Relaxed point defects in Ca2V2O7 (P-1)

Each is one defect in a periodic cell, named by the atoms that it adds and removes. Nearby atoms may have rearranged, and its site needn't be the most stable one. Unless it was free, the lattice is the bulk crystal's, which may come from another functional.

O in place of one Ca atom (Ca11O43V12, charge -2), loosely relaxed in r2SCAN:
66
Lattice="2.2141 -6.7658 6.3031 -2.6831 7.0051 6.2994 -7.5437 -6.8886 -0.0021" pbc="T T T"
O -0.811 -1.096 0.516
V -1.432 -2.19 1.662
V -5.117 -7.339 2.179
O -4.13 -5.627 2.177
O -6.689 -6.423 2.319
O -6.992 -2.988 2.614
O -0.181 -2.905 2.574
O -2.507 -1.319 2.744
O -1.867 -5.254 3.528
O -1.097 1.451 3.547
O -4.586 -0.602 3.946
O -5.534 -7.637 4.03
V -6.999 -6.514 4.139
V -6.091 0.429 4.084
O -4.1 -3.435 4.151
V -2.118 2.367 4.622
O -1.249 -7.593 4.699
V -2.867 -4.408 4.718
Ca -6.263 -2.978 4.773
Ca 0.484 -2.899 4.828
O -7.031 -0.784 4.821
O -0.438 -0.76 4.908
O -6.415 -5.315 5.148
Ca -3.509 -7.876 5.235
O 0.209 -5.248 5.249
Ca -2.709 -1.092 5.222
Ca -9.288 -0.98 5.232
O -5.6 1.611 5.151
O -8.699 -3.326 5.423
O -1.838 -3.29 5.56
O -3.519 -5.538 5.814
O -2.74 1.321 5.807
O -5.264 -7.943 6.84
O -4.439 -1.054 6.832
O -4.845 3.575 7.039
O -5.983 -3.343 7.139
O 0.646 -3.297 7.184
O -6.988 0.632 7.204
O -2.344 -8.123 7.253
Ca -5.355 -5.616 7.336
Ca 1.316 -5.544 7.361
O -8.278 -1.55 7.434
O -1.632 -1.318 7.423
Ca -4.669 1.3 7.412
O -7.625 -5.893 7.673
O -0.947 -5.806 7.814
Ca -8.61 -3.833 7.77
Ca -1.72 -3.649 7.866
V -5.943 -8.987 8.012
V -5.072 -2.138 7.978
V -1.884 -7.081 8.429
V -1.041 -0.159 8.457
O -3.436 -6.027 8.602
O -2.518 0.999 8.592
O -3.779 -2.906 8.789
O -6.992 -8.058 9.075
O -6.096 -1.216 9.054
O -5.559 -5.384 9.759
O -7.875 -3.71 9.98
O -1.19 -3.591 10.133
O -1.46 -0.38 10.25
V -2.991 0.677 10.392
V -6.544 -4.394 10.819
Ca -3.269 -2.837 11.13
O -5.602 -3.11 11.434
O -7.181 -5.398 12.039

O in place of one Ca atom (Ca11O43V12, charge -4), loosely relaxed in r2SCAN:
66
Lattice="2.2141 -6.7658 6.3031 -2.6831 7.0051 6.2994 -7.5437 -6.8886 -0.0021" pbc="T T T"
O -0.877 -1.144 0.45
O -2.663 -3.541 0.907
V -1.191 -2.626 1.291
Ca -4.858 -3.897 1.469
V -5.012 -7.212 2.153
O -6.489 -6.149 2.22
V -3.818 -0.632 2.25
O -6.849 -3.06 2.478
O -2.402 -1.481 2.516
O -0.216 -2.999 2.663
O -0.97 1.495 3.447
O -1.983 -5.566 3.544
O -4.26 -3.849 3.766
O -5.361 -7.378 3.928
O -4.542 -0.794 3.95
V -5.934 0.295 4.005
V -7.001 -6.365 4.08
V -2.992 -4.619 4.62
O -7.105 -0.8 4.595
V -2.027 2.347 4.642
O -1.231 -7.782 4.834
Ca -6.146 -2.918 4.834
O -0.252 -0.715 4.828
Ca 0.178 -2.945 4.89
O -5.555 1.545 5.093
O 0.137 -5.375 5.203
O -6.411 -5.276 5.201
Ca -9.304 -1.151 5.225
Ca -3.516 -7.966 5.265
O -8.378 -3.392 5.269
O -2.938 -10.238 5.423
O -2.028 -3.504 5.472
O -2.539 1.066 5.578
O -3.653 -5.648 5.809
O -2.97 3.368 6.48
O -5.356 -8.083 6.747
O -4.626 -1.147 6.803
Ca -4.378 1.202 7.088
O -6.032 -3.443 7.202
O 0.631 -3.432 7.21
O -2.489 -8.313 7.444
Ca -5.495 -5.736 7.366
Ca 1.223 -5.729 7.384
O -1.476 -1.51 7.399
O -8.181 -1.405 7.365
O -7.761 -5.912 7.685
Ca -1.839 -3.807 7.811
Ca -8.489 -3.688 7.777
O -6.651 0.934 7.774
O -1.036 -5.92 7.878
V -5.946 -9.1 7.978
V -5.095 -2.209 8.003
V -1.087 -0.283 8.416
O -2.658 0.699 8.581
O -3.615 -6.008 8.667
O -3.738 -2.908 8.805
O -6.915 -8.106 9.025
O -6.083 -1.34 9.128
O -5.857 -5.194 9.711
O -1.081 -3.659 10.04
O -8.014 -3.54 10.211
O -1.463 -0.522 10.234
V -3.028 0.47 10.41
V -6.69 -4.38 10.916
Ca -3.16 -2.981 11.102
O -7.233 -5.519 12.074

O in place of one Ca atom (Ca11O43V12, charge +1, atomic moments summing to 0.9 μB), loosely relaxed in r2SCAN:
66
Lattice="2.2141 -6.7658 6.3031 -2.6831 7.0051 6.2994 -7.5437 -6.8886 -0.0021" pbc="T T T"
O -0.834 -1.308 0.403
O -2.544 -3.385 0.886
Ca -4.889 -3.853 1.435
V -1.498 -2.25 1.633
V -5.158 -7.175 2.132
O -6.649 -6.182 2.215
O -6.841 -3.032 2.432
O -0.296 -3.102 2.458
O -2.451 -1.147 2.672
O -1.152 1.413 3.504
O -1.992 -5.529 3.573
O -4.255 -3.8 3.715
O -5.438 -7.412 3.895
V -7.101 -6.425 4.09
V -3 -4.55 4.622
V -2.051 2.481 4.591
Ca -6.269 -3.039 4.704
O -4.199 -1.455 4.676
Ca 0.244 -2.968 4.796
O -0.361 -0.78 4.793
O -1.23 -7.687 4.864
O -6.884 -0.722 4.891
O 0.265 -5.305 5.138
Ca -3.514 -7.825 5.163
O -6.577 -5.302 5.219
O -8.549 -3.163 5.182
Ca -9.235 -0.961 5.175
O -5.591 1.686 5.301
O -2.979 -10.134 5.372
O -2.014 -3.403 5.392
O -3.525 -1.133 5.685
O -3.663 -5.539 5.856
O -2.641 1.858 6.041
O -5.287 -8.006 6.737
O -4.461 -0.874 6.864
O -5.938 -3.353 7.109
O 0.647 -3.353 7.162
O -2.422 -8.223 7.329
Ca -5.483 -5.715 7.263
Ca 1.227 -5.629 7.292
O -1.1 -5.847 7.428
O -8.236 -1.409 7.366
O -1.425 -1.349 7.374
Ca -4.474 1.408 7.45
Ca -8.564 -3.733 7.607
Ca -1.699 -3.597 7.712
O -6.756 0.971 7.812
V -5.922 -9.024 7.939
O -7.653 -5.801 7.861
V -5.031 -2.219 7.997
V -1.688 -7.122 8.31
V -1.032 -0.203 8.476
O -2.593 0.785 8.627
O -3.739 -2.987 8.781
O -6.829 -8.029 9.047
O -5.992 -1.336 9.044
O -3.062 -6.35 9.166
O -5.517 -5.218 9.748
O -1.128 -3.608 10.013
O -7.896 -3.533 10.045
O -1.484 -0.579 10.256
V -2.996 0.528 10.41
V -4.138 -6.068 10.51
V -6.629 -4.278 10.857
Ca -3.001 -2.748 11.097
O -7.177 -5.376 12.02

O in place of one Ca atom (Ca11O43V12, charge +3, atomic moments summing to 0.9 μB), loosely relaxed in r2SCAN:
66
Lattice="2.2141 -6.7658 6.3031 -2.6831 7.0051 6.2994 -7.5437 -6.8886 -0.0021" pbc="T T T"
O -0.885 -1.269 0.497
Ca -4.867 -3.875 1.542
V -1.443 -2.345 1.683
V -3.855 -0.514 2.061
V -4.97 -7.295 2.202
O -6.359 -5.804 2.333
O -0.159 -2.986 2.561
O -6.81 -2.922 2.586
O -2.455 -1.332 2.771
O -1.069 1.479 3.38
O -1.974 -5.432 3.469
O -4.968 -0.713 3.622
O -4.173 -3.685 3.764
V -6.909 -6.179 3.921
O -5.857 -7.59 3.982
V -6.365 0.552 4.29
V -2.063 2.347 4.482
V -2.92 -4.484 4.613
O -1.283 -7.637 4.695
Ca 0.33 -2.879 4.906
Ca -5.977 -2.767 4.879
O -0.753 -0.526 4.92
O -6.37 -5.128 5.048
Ca -3.532 -7.859 5.244
O 0.16 -5.256 5.19
Ca -9.358 -1.043 5.229
O -7.052 -0.679 5.16
O -5.451 1.584 5.198
O -2.008 -0.443 5.336
O -1.927 -3.35 5.396
O -2.907 -10.193 5.456
O -8.805 -3.431 5.461
O -2.564 0.852 5.534
O -3.601 -5.52 5.821
O -5.316 -7.992 6.776
O -4.567 -1.243 6.826
O -2.174 -8.304 7.191
Ca 1.223 -5.626 7.235
O -6.089 -3.406 7.232
O -5 3.417 7.179
Ca -5.407 -5.674 7.306
O 0.682 -3.345 7.278
O -8.346 -1.323 7.427
Ca -4.502 1.08 7.377
O -1.438 -1.367 7.476
O -7.62 -5.859 7.696
Ca -1.798 -3.585 7.693
O -6.78 0.894 7.692
O -1.094 -5.821 7.779
Ca -8.411 -3.715 7.9
V -5.894 -8.998 8.032
V -5.122 -2.234 8.046
V -0.989 -0.17 8.502
O -2.515 0.915 8.573
O -3.819 -3.014 8.831
O -3.518 -6.724 8.868
O -6.85 -8.024 9.134
O -6.221 -1.269 9.145
O -5.494 -5.285 9.826
O -1.174 -3.693 10.102
O -7.849 -3.564 10.182
O -1.481 -0.45 10.271
V -3.02 0.62 10.365
V -6.57 -4.342 10.953
Ca -3.177 -2.761 11.147
O -7.152 -5.434 12.096

O in place of one Ca atom (Ca11O43V12, charge -1, atomic moments summing to 0.9 μB), loosely relaxed in r2SCAN:
66
Lattice="2.2141 -6.7658 6.3031 -2.6831 7.0051 6.2994 -7.5437 -6.8886 -0.0021" pbc="T T T"
O -0.789 -1.072 0.559
V -1.433 -2.189 1.669
O -4.146 -5.502 2.218
V -5.179 -7.393 2.28
O -6.619 -6.334 2.323
O -6.986 -3.005 2.593
O -0.177 -2.917 2.565
O -2.505 -1.339 2.773
O -1.91 -5.315 3.472
O -1.061 1.459 3.531
O -4.633 -0.673 3.947
O -5.607 -7.723 4.01
V -7.081 -6.456 4.145
O -4.105 -3.497 4.118
V -6.095 0.417 4.098
V -2.108 2.385 4.609
O -1.272 -7.611 4.676
V -2.856 -4.441 4.693
Ca -6.233 -2.934 4.749
Ca 0.475 -2.903 4.82
O -7.054 -0.763 4.878
O -0.44 -0.733 4.945
O -6.391 -5.329 5.15
O 0.175 -5.262 5.229
Ca -2.717 -1.124 5.206
Ca -9.319 -0.986 5.214
O -5.567 1.594 5.153
Ca -3.513 -7.883 5.265
O -8.699 -3.323 5.432
O -1.839 -3.302 5.52
O -3.504 -5.546 5.821
O -2.718 1.313 5.772
O -5.265 -7.936 6.842
O -4.474 -1.04 6.804
O -4.834 3.589 7.018
O -6.029 -3.308 7.148
O 0.645 -3.295 7.17
O -2.324 -8.143 7.262
Ca 1.321 -5.53 7.332
O -6.949 0.826 7.349
Ca -4.52 1.341 7.341
Ca -5.339 -5.603 7.352
O -1.651 -1.339 7.416
O -8.309 -1.533 7.49
O -7.617 -5.928 7.651
Ca -8.589 -3.868 7.786
Ca -1.738 -3.683 7.834
O -0.925 -5.827 7.854
V -5.941 -8.992 8.004
V -5.102 -2.104 7.963
V -1.88 -7.104 8.444
V -1.025 -0.194 8.444
O -3.42 -6.033 8.619
O -2.491 0.993 8.585
O -3.816 -2.886 8.756
O -6.117 -1.102 9.024
O -6.996 -8.077 9.079
O -5.544 -5.388 9.762
O -7.865 -3.724 9.993
O -1.173 -3.583 10.121
O -1.479 -0.411 10.244
V -2.996 0.648 10.375
V -6.531 -4.406 10.826
Ca -3.275 -2.836 11.111
O -5.598 -3.113 11.434
O -7.142 -5.419 12.055

O in place of one Ca atom (Ca11O43V12, charge -3, atomic moments summing to 0.9 μB), loosely relaxed in r2SCAN:
66
Lattice="2.2141 -6.7658 6.3031 -2.6831 7.0051 6.2994 -7.5437 -6.8886 -0.0021" pbc="T T T"
O -0.758 -1.089 0.628
O -2.729 -3.499 0.961
Ca -4.949 -3.991 1.485
V -1.353 -2.407 1.536
V -4.957 -7.232 2.137
O -6.402 -6.077 2.225
V -4.024 -0.561 2.209
O -6.866 -3.043 2.517
O -0.196 -3.038 2.62
O -2.532 -1.52 2.574
O -0.944 1.474 3.405
O -1.975 -5.587 3.517
O -4.263 -3.867 3.756
O -5.314 -7.334 3.935
O -4.685 -0.829 3.918
V -6.058 0.364 4.014
V -6.925 -6.358 4.073
V -2.01 2.31 4.542
V -2.976 -4.624 4.593
O -7.124 -0.768 4.721
Ca -6.109 -2.843 4.846
O -0.195 -0.732 4.763
O -1.232 -7.775 4.87
Ca 0.235 -2.967 4.868
O -5.529 1.552 5.077
Ca -3.51 -7.971 5.245
O 0.181 -5.391 5.185
O -6.45 -5.237 5.219
Ca -9.32 -1.105 5.247
O -8.577 -3.35 5.339
O -2.976 -10.257 5.435
O -1.981 -3.516 5.42
O -2.496 1.174 5.649
O -3.62 -5.642 5.801
O -3.538 3.413 6.419
O -5.346 -8.051 6.782
O -4.599 -1.169 6.799
Ca -4.365 1.188 7.1
O -6.041 -3.438 7.21
O 0.65 -3.41 7.188
O -2.536 -8.333 7.398
Ca -5.432 -5.708 7.352
Ca 1.268 -5.651 7.374
O -1.436 -1.508 7.397
O -8.195 -1.43 7.4
Ca -8.519 -3.761 7.719
O -6.631 0.894 7.681
O -1.016 -5.981 7.812
O -7.687 -5.933 7.783
Ca -1.85 -3.832 7.752
V -5.95 -9.079 7.997
V -5.084 -2.213 8.004
V -1.069 -0.307 8.45
O -3.473 -6.068 8.604
O -2.617 0.71 8.59
O -3.733 -2.927 8.797
O -6.915 -8.132 9.085
O -6.068 -1.316 9.125
O -5.598 -5.291 9.773
O -1.082 -3.749 9.952
O -7.912 -3.634 10.088
O -1.509 -0.616 10.253
V -3.039 0.462 10.407
V -6.605 -4.422 10.869
Ca -3.018 -2.934 11.086
O -7.213 -5.513 12.032

O in place of one V atom (Ca12O43V11, charge +1), loosely relaxed in r2SCAN:
66
Lattice="2.2141 -6.7658 6.3031 -2.6831 7.0051 6.2994 -7.5437 -6.8886 -0.0021" pbc="T T T"
O -0.93 -1.202 0.408
Ca -4.648 -3.738 1.512
O -4.104 -5.948 1.625
V -1.488 -2.234 1.642
V -5.061 -7.217 2.223
O -6.618 -6.275 2.36
O -6.621 -3.065 2.528
O -0.154 -2.848 2.48
O -2.511 -1.342 2.742
O -1.341 -5.383 3.054
O -1.067 1.473 3.526
O -4.611 -0.573 3.916
O -5.477 -7.496 4.035
V -7.029 -6.48 4.175
O -4.047 -3.539 4.259
V -2.135 2.366 4.577
O -1.257 -7.612 4.724
O -7.054 -0.805 4.725
O -3.019 -4.321 4.84
Ca 0.357 -3.013 4.754
Ca -6.276 -2.984 4.938
O -0.416 -0.806 4.891
O -5.709 1.607 5.144
Ca -3.479 -7.843 5.219
Ca -2.726 -1.111 5.189
O -6.509 -5.315 5.259
O 0.186 -5.314 5.308
Ca -9.278 -1.017 5.297
O -2.912 -10.173 5.432
O -2.037 -3.363 5.422
O -8.743 -3.326 5.434
O -2.769 1.264 5.705
O -3.486 -5.092 5.978
O -4.525 -1.221 6.782
O -5.125 -7.903 6.889
O -6.542 -10.235 7.035
Ca -4.613 1.117 7.131
O -5.061 3.49 7.156
O -2.344 -8.198 7.304
O -6.166 -3.385 7.286
Ca 1.298 -5.65 7.382
Ca -5.473 -5.597 7.373
O -8.155 -1.36 7.382
O -1.614 -1.526 7.451
O -7.811 -6.015 7.799
O -0.943 -5.835 7.829
Ca -2.103 -3.886 7.768
Ca -8.51 -3.742 7.806
V -5.661 -9.105 7.942
V -5.169 -2.179 8.041
V -1.903 -7.067 8.449
O -3.451 -6 8.539
V -0.735 -0.572 8.498
O -2.751 1.301 8.652
O -3.91 -2.952 8.878
O -6.804 -8.293 9.062
O -6.084 -1.185 9.131
O -5.598 -5.346 9.775
O -1.198 -3.621 10.043
O -7.846 -3.652 10.11
O -1.426 -0.418 10.128
V -3.947 -6.317 10.336
V -2.94 0.609 10.444
V -6.542 -4.391 10.92
Ca -3.186 -2.83 11.112
O -7.135 -5.458 12.095

O in place of one V atom (Ca12O43V11, charge +3, atomic moments summing to 1.7 μB), loosely relaxed in r2SCAN:
66
Lattice="2.2141 -6.7658 6.3031 -2.6831 7.0051 6.2994 -7.5437 -6.8886 -0.0021" pbc="T T T"
O -0.922 -1.291 0.436
Ca -4.806 -3.842 1.31
O -4.076 -5.956 1.667
V -1.51 -2.322 1.668
V -5.047 -7.236 2.231
O -6.574 -6.226 2.362
O -6.638 -3.075 2.521
O -0.205 -3.002 2.539
O -2.518 -1.396 2.749
O -1.469 -5.392 3.098
O -1.065 1.465 3.555
O -4.615 -0.592 3.895
O -5.529 -7.618 3.995
V -7.016 -6.443 4.161
O -3.972 -3.509 4.294
V -2.096 2.405 4.611
Ca 0.587 -2.819 4.792
O -7.034 -0.761 4.77
O -1.29 -7.519 4.88
Ca -6.315 -2.934 4.932
O -0.395 -0.74 4.939
O -3.033 -4.149 5.015
O -5.703 1.67 5.002
Ca -3.525 -7.954 5.185
O -6.385 -5.306 5.211
Ca -2.673 -0.975 5.172
O 0.193 -5.206 5.303
Ca -9.27 -1.002 5.305
O -8.668 -3.301 5.434
O -2.008 -3.314 5.488
O -2.756 1.343 5.763
O -3.389 -5.102 5.953
O -4.479 -1.233 6.742
O -5.193 -7.997 6.809
Ca -4.745 1.099 6.944
O 0.9 -3.385 7.14
O -5.124 3.444 7.168
O -2.371 -8.283 7.282
O -6.093 -3.408 7.264
Ca -5.536 -5.665 7.381
Ca 1.299 -5.694 7.417
O -8.15 -1.337 7.36
O -1.602 -1.499 7.471
O -7.897 -5.967 7.812
O -0.955 -5.913 7.799
Ca -8.451 -3.652 7.776
Ca -1.948 -3.872 7.909
V -5.702 -9.127 7.963
V -5.106 -2.19 8.018
V -1.923 -7.143 8.416
O -3.476 -6.066 8.467
V -0.727 -0.546 8.513
O -3.101 1.182 8.686
O -3.835 -2.927 8.869
O -6.775 -8.213 9.081
O -6.043 -1.2 9.103
O -5.628 -5.414 9.715
O -7.831 -3.69 10.054
O -1.14 -3.549 10.089
O -1.476 -0.383 10.142
V -3.955 -6.32 10.269
V -2.933 0.617 10.558
V -6.531 -4.429 10.858
Ca -3.146 -2.776 11.128
O -5.566 -3.187 11.609
O -7.118 -5.424 12.102

O in place of one V atom (Ca12O43V11, charge -1), loosely relaxed in r2SCAN:
66
Lattice="2.2141 -6.7658 6.3031 -2.6831 7.0051 6.2994 -7.5437 -6.8886 -0.0021" pbc="T T T"
O -0.801 -1.218 0.515
O -2.478 -3.445 0.896
O -4.122 -5.848 1.535
Ca -4.744 -3.606 1.585
V -1.373 -2.325 1.695
V -5.043 -7.109 2.159
O -6.623 -6.199 2.303
O -0.089 -3.228 2.415
O -6.859 -3.054 2.499
O -2.149 -1.491 2.907
O -1.131 1.413 3.523
O -1.999 -5.505 3.59
O -4.254 -3.783 3.854
O -5.393 -7.332 3.965
V -6.994 -6.405 4.143
V -5.882 0.258 4.133
O -4.663 -0.9 4.163
O -7.178 -0.754 4.587
V -2.079 2.381 4.639
V -2.982 -4.556 4.672
O -1.219 -7.776 4.809
Ca 0.304 -3.041 4.77
Ca -6.22 -2.842 4.805
O -0.273 -0.772 4.905
Ca -3.515 -7.885 5.165
O 0.167 -5.353 5.214
O -6.527 -5.225 5.22
Ca -9.302 -0.989 5.23
Ca -2.603 -1.005 5.187
O -5.528 1.48 5.258
O -8.668 -3.295 5.425
O -2.022 -3.348 5.476
O -2.891 -10.123 5.56
O -2.693 1.334 5.817
O -3.642 -5.582 5.855
O -5.273 -8.025 6.796
O -4.387 -1.072 6.839
O 0.631 -3.405 7.186
O -5.954 -3.33 7.162
Ca 1.242 -5.71 7.349
O -1.537 -1.391 7.346
O -8.118 -1.284 7.336
O -2.353 -7.928 7.368
O -1.229 -6.017 7.36
Ca -5.425 -5.669 7.414
Ca -4.527 1.277 7.377
O -7.717 -5.849 7.789
Ca -1.795 -3.688 7.844
Ca -8.264 -3.588 7.82
V -5.933 -9.073 7.963
V -5.027 -2.114 8.001
O -1.92 -6.913 8.095
V -1.073 -0.229 8.449
O -2.657 0.703 8.621
O -3.472 -5.886 8.737
O -3.737 -2.862 8.83
O -6.959 -8.133 9.004
O -6.044 -1.169 9.051
O -5.641 -5.072 9.782
O -1.161 -3.64 10.115
O -7.832 -3.435 10.196
O -1.439 -0.495 10.256
V -2.998 0.473 10.427
V -6.559 -4.296 10.973
Ca -3.246 -3.018 11.133
O -7.216 -5.43 12.071

O in place of one V atom (Ca12O43V11, charge -3), loosely relaxed in r2SCAN:
66
Lattice="2.2141 -6.7658 6.3031 -2.6831 7.0051 6.2994 -7.5437 -6.8886 -0.0021" pbc="T T T"
O -0.831 -1.247 0.522
Ca -4.8 -3.824 1.483
V -1.486 -2.306 1.677
V -5.029 -7.16 2.132
O -6.547 -6.135 2.239
O -0.206 -3.101 2.458
O -6.732 -2.948 2.481
O -2.502 -1.399 2.758
O -1.036 1.531 3.45
O -1.964 -5.768 3.509
O -4.708 -4.289 3.701
O -5.365 -7.318 3.948
O -4.542 -0.698 3.975
V -6.951 -6.384 4.09
V -6.053 0.377 4.151
O -0.337 -0.776 4.607
V -2.049 2.388 4.586
Ca -6.208 -3.063 4.837
Ca 0.279 -3.057 4.825
O -6.98 -0.821 4.888
O -3.966 -4.116 4.956
Ca -3.367 -7.534 5.122
O 0.179 -5.339 5.216
Ca -9.265 -1.011 5.221
O -5.483 1.528 5.214
Ca -2.55 -1.149 5.279
O -2.869 -10.174 5.431
O -6.699 -5.333 5.36
O -8.671 -3.279 5.419
O -1.698 -3.062 5.571
O -3.889 -5.337 5.758
O -2.652 1.329 5.77
O -5.207 -7.932 6.758
O -4.41 -1.094 6.828
O -5.116 3.499 7.143
O -6.058 -3.328 7.216
O 0.787 -3.349 7.195
O -2.371 -8.229 7.324
Ca 1.248 -5.645 7.288
Ca -5.405 -5.628 7.427
O -8.233 -1.38 7.421
Ca -4.446 1.221 7.424
O -1.499 -1.262 7.46
Ca -1.714 -3.616 7.605
O -6.752 0.969 7.621
O -0.992 -5.867 7.844
Ca -8.423 -3.726 7.801
V -5.819 -8.986 7.956
O -7.548 -5.788 8.004
V -5.054 -2.151 7.994
V -1.91 -7.128 8.482
O -3.473 -6.156 8.637
V -1.026 -0.145 8.596
O -2.474 0.96 8.639
O -3.773 -2.96 8.785
O -6.76 -8.076 9.077
O -6.046 -1.217 9.065
O -5.44 -5.308 9.897
O -7.771 -3.6 10.076
O -1.127 -3.626 10.085
O -1.402 -0.569 10.265
V -3.19 0.611 10.383
V -6.503 -4.358 10.918
Ca -3.145 -2.91 11.054
O -3.808 -0.804 11.159
O -7.142 -5.426 12.083

O in place of one V atom (Ca12O43V11, charge +2, atomic moments summing to 0.9 μB), loosely relaxed in r2SCAN:
66
Lattice="2.2141 -6.7658 6.3031 -2.6831 7.0051 6.2994 -7.5437 -6.8886 -0.0021" pbc="T T T"
O -0.915 -1.251 0.422
Ca -4.708 -3.765 1.459
O -4.1 -5.944 1.652
V -1.49 -2.281 1.654
V -5.059 -7.217 2.238
O -6.596 -6.248 2.37
O -6.635 -3.056 2.536
O -0.182 -2.959 2.507
O -2.496 -1.355 2.733
O -1.492 -5.534 3.075
O -1.062 1.467 3.537
O -4.616 -0.584 3.897
O -5.522 -7.569 4.024
V -7.032 -6.458 4.179
O -3.967 -3.497 4.275
V -2.118 2.377 4.592
O -7.051 -0.8 4.719
O -2.946 -4.27 4.845
Ca 0.456 -2.9 4.776
O -1.247 -7.598 4.86
Ca -6.233 -2.96 4.927
O -0.421 -0.76 4.933
O -5.733 1.631 5.068
Ca -3.513 -7.87 5.223
O -6.453 -5.302 5.237
Ca -2.718 -1.102 5.178
O 0.158 -5.261 5.309
Ca -9.265 -1.026 5.296
O -8.7 -3.323 5.425
O -1.981 -3.341 5.448
O -2.765 1.29 5.732
O -3.413 -5.102 5.918
O -4.501 -1.199 6.782
O -5.162 -7.92 6.879
Ca -4.707 1.118 6.994
O 0.978 -3.36 7.073
O -5.087 3.463 7.168
O -2.36 -8.23 7.302
O -6.122 -3.373 7.284
Ca 1.303 -5.672 7.405
Ca -5.467 -5.601 7.352
O -8.151 -1.345 7.383
O -1.624 -1.487 7.468
O -7.865 -5.975 7.807
O -0.939 -5.862 7.814
Ca -2.053 -3.88 7.792
Ca -8.448 -3.67 7.776
V -5.681 -9.108 7.959
V -5.139 -2.159 8.043
V -1.903 -7.092 8.433
O -3.45 -6.016 8.501
V -0.726 -0.55 8.499
O -2.989 1.286 8.702
O -3.871 -2.913 8.883
O -6.816 -8.269 9.076
O -6.056 -1.164 9.139
O -5.612 -5.384 9.732
O -7.845 -3.684 10.074
O -1.17 -3.595 10.058
O -1.447 -0.374 10.135
V -3.956 -6.328 10.289
V -2.93 0.575 10.542
V -6.54 -4.421 10.881
Ca -3.179 -2.841 11.117
O -5.604 -3.184 11.687
O -7.149 -5.464 12.073

O in place of one V atom (Ca12O43V11, charge -2, atomic moments summing to 0.9 μB), loosely relaxed in r2SCAN:
66
Lattice="2.2141 -6.7658 6.3031 -2.6831 7.0051 6.2994 -7.5437 -6.8886 -0.0021" pbc="T T T"
O -0.832 -1.235 0.524
Ca -4.789 -3.798 1.475
V -1.491 -2.293 1.674
V -5.024 -7.172 2.144
O -6.554 -6.152 2.277
O -0.216 -3.099 2.458
O -6.74 -3.005 2.475
O -2.499 -1.384 2.769
O -1.963 -5.787 3.521
O -1.054 1.484 3.479
O -4.496 -4.176 3.813
O -5.355 -7.331 3.966
O -4.563 -0.694 3.974
V -6.947 -6.42 4.105
V -6.067 0.387 4.147
V -2.06 2.385 4.582
O -0.322 -0.805 4.684
Ca 0.282 -3.087 4.79
Ca -6.281 -3.026 4.81
O -7.002 -0.811 4.879
Ca -3.349 -7.604 5.12
O -3.868 -4.068 5.091
O 0.178 -5.343 5.208
Ca -9.281 -0.997 5.216
O -5.509 1.528 5.223
O -6.623 -5.317 5.314
Ca -2.581 -1.053 5.267
O -2.88 -10.156 5.424
O -8.668 -3.277 5.396
O -1.82 -3.102 5.518
O -3.756 -5.296 5.794
O -2.675 1.35 5.781
O -5.177 -7.935 6.769
O -4.41 -1.089 6.821
O -5.129 3.513 7.146
O -6.055 -3.33 7.178
O 0.756 -3.331 7.154
O -2.374 -8.217 7.331
Ca 1.256 -5.635 7.297
Ca -5.408 -5.637 7.426
O -8.233 -1.373 7.412
O -1.478 -1.319 7.425
Ca -4.473 1.231 7.434
Ca -1.749 -3.648 7.665
O -6.773 0.996 7.659
O -0.987 -5.86 7.839
Ca -8.43 -3.722 7.789
V -5.816 -9.001 7.94
O -7.566 -5.81 7.956
V -5.06 -2.153 7.976
V -1.909 -7.116 8.485
O -3.464 -6.124 8.639
V -1.046 -0.159 8.552
O -2.499 0.918 8.607
O -3.784 -2.966 8.771
O -6.749 -8.091 9.053
O -6.057 -1.228 9.054
O -5.464 -5.304 9.885
O -7.793 -3.608 10.076
O -1.136 -3.642 10.062
O -1.394 -0.562 10.231
V -3.183 0.592 10.382
V -6.514 -4.353 10.917
Ca -3.148 -2.928 11.051
O -3.789 -0.819 11.167
O -7.137 -5.411 12.096

Ca in place of one O atom (Ca13O41V12, charge +2, atomic moments summing to 1.9 μB), loosely relaxed in r2SCAN:
66
Lattice="2.2141 -6.7658 6.3031 -2.6831 7.0051 6.2994 -7.5437 -6.8886 -0.0021" pbc="T T T"
O -0.875 -1.118 0.489
O -2.307 -3.393 0.931
Ca -4.686 -3.272 1.491
V -1.405 -2.123 1.727
O -6.345 -6.688 2.377
O -6.777 -3.109 2.46
O 0.029 -2.726 2.573
V -5.59 -8.709 2.695
O -2.511 -1.294 2.74
O -1.885 -5.329 3.409
O -0.997 1.46 3.391
O -4.215 -3.701 3.705
O -4.574 -0.475 3.955
V -6.967 -6.566 4.096
V -6.092 0.626 4.191
O -5.745 -8.001 4.373
V -2.94 -4.466 4.534
V -2.034 2.347 4.453
O -1.314 -7.548 4.732
Ca -6.261 -2.943 4.737
O -0.577 -0.694 4.795
O -7.093 -0.718 4.85
Ca 0.212 -2.917 4.957
O -6.396 -5.362 5.112
Ca -9.378 -1.161 5.111
Ca -3.557 -7.779 5.203
O 0.282 -5.29 5.2
O -8.59 -3.347 5.188
Ca -2.755 -0.999 5.268
O -2.925 -10.053 5.381
O -2.068 -3.266 5.43
O -5.839 1.571 5.627
O -3.577 -5.512 5.694
O -2.513 1.397 5.811
O -4.583 -0.833 6.901
O -5.196 -7.891 6.99
Ca -7.302 0.217 6.967
O -5.848 -3.288 7.09
O 0.762 -3.306 7.135
O -2.436 -7.911 7.315
Ca -5.276 -5.564 7.341
O -8.287 -1.799 7.27
Ca 1.439 -5.56 7.363
Ca -8.583 -4.194 7.415
O -1.594 -1.385 7.369
Ca -4.193 1.427 7.354
O -7.476 -6.079 7.749
O -0.83 -5.732 7.832
Ca -1.889 -3.698 7.833
V -5.861 -9.038 8.019
V -5.128 -2.026 8.004
V -1.906 -6.837 8.493
V -0.964 -0.32 8.474
O -2.349 0.978 8.624
O -3.302 -5.683 8.664
O -3.825 -2.674 8.865
O -6.362 -1.138 8.961
O -6.99 -8.238 9.113
O -5.467 -5.122 9.808
O -7.782 -3.472 9.81
O -1.213 -3.674 10.098
O -1.562 -0.604 10.24
V -2.955 0.614 10.382
V -6.527 -4.264 10.838
Ca -3.139 -2.703 11.117
O -6.957 -5.417 12.073
